Relaxed structures: Fd-3m Si(100) on I4/mmm BaO2(001)

1 cell of Si(100) on 1 of BaO2(001), with [01-1] along [100]; the film is strained by −1.3% and −1.3% in the plane and +1.2% along its normal. The learned potential PET-MAD placed the film on the substrate, for up to three pairs of terminations. DFT then relaxed up to 6 Å on each side of the interface, with the rest of the substrate held and the rest of the film rigid, and the same atoms of each slab alone.

The interface (Ba6H2O12Si17), relaxed in r2SCAN+rVV10:
37
Lattice="3.7904 0 0 0 3.7904 0 0 0 56" pbc="T T F"
O 3.787 3.781 6.535
Ba 1.89 1.881 7.293
O 3.784 3.783 8.029
O 1.892 1.896 9.932
Ba 3.787 3.784 10.673
O 1.895 1.895 11.411
O 0 0 13.327
Ba 1.895 1.895 14.072
O 0 0 14.817
O 1.895 1.895 16.733
Ba 0 0 17.478
O 1.895 1.895 18.223
O 0 0 20.14
Ba 1.897 1.895 20.867
O 0.002 0.001 21.62
Ba 0.016 0.018 24.292
O 1.911 1.865 24.383
O 1.912 3.722 26.027
Si 1.912 1.997 26.132
Si 0.017 1.797 27.482
Si 0.018 3.696 28.83
Si 1.913 3.713 30.208
Si 1.913 1.818 31.584
Si 0.018 1.818 32.957
Si 0.018 3.713 34.331
Si 1.913 3.713 35.705
Si 1.913 1.818 37.079
Si 0.018 1.818 38.452
Si 0.018 3.713 39.826
Si 1.913 3.713 41.2
Si 1.913 1.818 42.574
Si 0.018 1.824 43.945
Si 0.05 3.72 45.316
Si 1.95 3.724 46.687
Si 1.619 1.829 47.992
H 0.149 1.833 48.197
H 2.157 1.828 49.376

The strained slab of Fd-3m Si(100) alone (H2Si17), relaxed in r2SCAN+rVV10:
19
Lattice="3.7904 0 0 0 3.7904 0 0 0 38.4" pbc="T T F"
Si 1.919 2.468 7.708
Si 0.024 1.814 8.912
Si 0.025 3.724 10.318
Si 1.92 3.716 11.694
Si 1.92 1.819 13.079
Si 0.025 1.819 14.453
Si 0.025 3.714 15.826
Si 1.92 3.714 17.2
Si 1.92 1.819 18.574
Si 0.025 1.819 19.948
Si 0.025 3.714 21.322
Si 1.92 3.714 22.695
Si 1.92 1.819 24.069
Si 0.025 1.824 25.44
Si 0.056 3.721 26.811
Si 1.956 3.725 28.182
Si 1.625 1.829 29.488
H 0.155 1.833 29.693
H 2.163 1.828 30.871
